Relaxed point defects in LiGaO2 (Pna21)

Each is one defect in a periodic cell, named by the atoms that it adds and removes. Nearby atoms may have rearranged, and its site needn't be the most stable one. Unless it was free, the lattice is the bulk crystal's, which may come from another functional.

One Li vacancy (Ga16Li15O32, charge +1), loosely relaxed in r2SCAN:
63
Lattice="-5.3949 -6.3509 5.0076 5.3949 -6.3509 5.0076 -5.3949 6.3509 5.0076" pbc="T T T"
Li -0.428 -0.779 2.53
O -2.199 -3.963 3.136
O -2.257 2.319 3.107
O 0.352 -2.439 3.228
O -2.289 -0.688 3.191
Ga -4.833 -2.481 4.73
Li 3.111 -4.01 4.936
Ga -2.234 -0.811 5.04
Li 0.413 -5.527 5.056
Li -2.212 -3.96 5.102
Ga 0.441 -2.383 5.08
Li -4.972 0.705 5.057
Li -2.51 2.378 5.078
Ga -4.959 3.963 5.066
O -3.192 -2.332 5.532
O -5.875 -1.151 5.526
O -5.879 5.418 5.645
O -2.928 -5.588 5.722
O 2.32 -5.61 5.667
O -0.378 -3.893 5.728
O -0.488 -0.868 5.678
O -3.109 0.686 5.679
O -5.753 2.397 5.701
Li 2.352 -8.68 7.487
Li -0.505 -7.018 7.54
Ga 2.23 -5.561 7.519
Ga -3.153 -5.522 7.522
Li -3.16 -2.394 7.528
Li -5.861 -0.866 7.509
Ga -3.202 0.782 7.525
Li -3.23 -8.653 7.59
Ga -0.471 -3.97 7.58
Li -0.503 -0.852 7.64
Ga -5.833 2.39 7.555
O 0.395 -8.668 7.887
O -2.297 2.361 7.968
O 0.487 -5.47 8.115
O -2.234 -4.025 8.138
O -4.957 0.835 8.084
O -2.346 -7.038 8.248
O -4.89 -5.539 8.194
O 0.38 -2.453 8.215
O -5.003 -2.449 8.221
O -7.777 -0.725 8.234
O -2.329 -0.701 8.186
Ga -5.869 -4.044 8.32
O 0.067 -10.749 9.66
Ga -2.17 -0.753 10.042
Ga -2.26 -7.188 10.091
Li -4.849 -5.7 10.148
Li -2.246 -3.983 10.097
Ga -4.842 -2.213 10.084
Ga -7.67 -0.803 10.093
O -5.773 -3.88 10.475
O -3.177 -8.714 10.6
O -8.588 -2.31 10.643
O -3.107 -2.285 10.581
O -5.886 -0.827 10.602
O -3.083 -5.671 10.86
Ga -6.007 -3.759 12.339
Li -3.164 -8.733 12.564
Ga -3.103 -5.48 12.719
O -4.986 -5.079 13.322

One Li vacancy (Ga16Li15O32, charge +3, atomic moments summing to 1.8 μB), loosely relaxed in r2SCAN:
63
Lattice="-5.3949 -6.3509 5.0076 5.3949 -6.3509 5.0076 -5.3949 6.3509 5.0076" pbc="T T T"
Li -0.445 -0.766 2.568
O -2.282 2.323 3.137
O 0.357 -2.406 3.224
O -2.323 -0.704 3.209
Ga -4.761 -2.022 4.83
Li 2.868 -3.965 4.971
Ga -4.944 3.977 5.03
Li 0.399 -5.518 5.065
Li -2.232 -3.907 5.056
Ga 0.427 -2.363 5.077
Ga -2.177 -0.737 5.055
Li -4.998 0.866 5.084
Li -2.48 2.403 5.105
O -3.162 -2.274 5.581
O -5.923 -0.907 5.596
O -5.875 5.493 5.608
O -3.018 -5.57 5.677
O 2.301 -5.594 5.698
O -0.398 -3.882 5.712
O -0.456 -0.831 5.668
O -3.121 0.717 5.69
O -5.799 2.496 5.715
Li 2.351 -8.723 7.527
Li -0.507 -7.048 7.528
Ga -3.204 0.779 7.539
Li -3.216 -8.679 7.583
Ga 2.208 -5.561 7.551
Ga -3.177 -5.515 7.557
Ga -0.468 -3.985 7.564
Li -3.148 -2.381 7.567
Li -0.52 -0.916 7.574
Li -5.837 -0.817 7.573
Ga -5.827 2.423 7.57
O 0.371 -8.81 8.105
O 0.46 -5.495 8.136
O -2.243 -4.026 8.094
O -4.948 0.876 8.104
O -7.606 2.342 8.126
O -2.242 2.312 8.071
O -2.343 -7.046 8.174
O -4.921 -5.517 8.157
O 0.378 -2.46 8.198
O -5.005 -2.437 8.238
O -7.719 -0.755 8.215
O -2.322 -0.702 8.194
Ga -5.895 -4.015 8.265
O 0.386 -11.72 9.527
Ga -2.294 -7.157 10.018
Ga -2.238 -0.733 10.04
Li -4.866 -5.653 10.131
Li -2.253 -3.93 10.064
Ga -4.862 -2.218 10.097
Ga -7.659 -0.825 10.062
O -3.187 -8.66 10.593
O -5.756 -3.871 10.556
O -8.602 -2.285 10.647
O -3.129 -2.258 10.625
O -5.906 -0.818 10.633
O -3.074 -5.624 10.73
Ga -5.979 -3.854 12.402
Li -3.162 -8.732 12.548
Ga -2.963 -5.55 12.551
O -4.909 -5.442 13.16

One Li vacancy (Ga16Li15O32, charge +2, atomic moments summing to 0.9 μB), loosely relaxed in r2SCAN:
63
Lattice="-5.3949 -6.3509 5.0076 5.3949 -6.3509 5.0076 -5.3949 6.3509 5.0076" pbc="T T T"
Li -0.451 -0.785 2.543
O -2.283 2.325 3.108
O 0.359 -2.429 3.237
O -2.309 -0.695 3.215
O -4.926 -4.598 4.621
Ga -4.776 -2.448 4.751
Li 2.917 -3.986 4.987
Li 0.398 -5.528 5.059
Li -2.192 -3.912 5.063
Ga 0.414 -2.367 5.087
Ga -2.231 -0.776 5.062
Li -4.978 0.719 5.072
Li -2.537 2.393 5.071
Ga -4.989 3.97 5.066
O -5.88 -1.176 5.518
O -3.162 -2.321 5.563
O 2.291 -5.623 5.687
O -2.975 -5.538 5.716
O -0.386 -3.895 5.73
O -0.488 -0.846 5.69
O -3.111 0.71 5.706
O -5.763 2.404 5.702
O -5.888 5.43 5.66
Li 2.361 -8.685 7.487
Li -0.502 -7.034 7.545
Ga 2.213 -5.569 7.538
Li -5.845 -0.863 7.503
Li -3.227 -8.67 7.588
Ga -3.187 -5.506 7.585
Ga -0.462 -3.973 7.584
Li -3.158 -2.382 7.555
Li -0.506 -0.874 7.636
Ga -3.191 0.779 7.552
Ga -5.81 2.403 7.553
O 0.381 -8.714 7.936
O -2.248 2.338 8.049
O 0.468 -5.483 8.129
O -2.238 -4.024 8.12
O -4.951 0.841 8.091
O -7.581 2.379 8.122
O -2.351 -7.04 8.194
O -4.925 -5.528 8.181
O 0.375 -2.455 8.218
O -5.017 -2.442 8.228
O -7.77 -0.718 8.212
O -2.323 -0.705 8.202
Ga -5.902 -4.027 8.321
Ga -2.251 -7.211 10.041
Li -4.856 -5.692 10.134
Li -2.24 -3.955 10.081
Ga -4.871 -2.191 10.084
Ga -7.702 -0.82 10.055
Ga -2.181 -0.753 10.056
O -5.787 -3.871 10.483
O -3.204 -8.685 10.603
O -8.613 -2.291 10.649
O -3.141 -2.277 10.588
O -5.941 -0.808 10.616
O -3.051 -5.667 10.762
Ga -5.999 -3.789 12.335
Li -3.178 -8.728 12.557
Ga -3.021 -5.489 12.593
O -4.89 -5.15 13.261
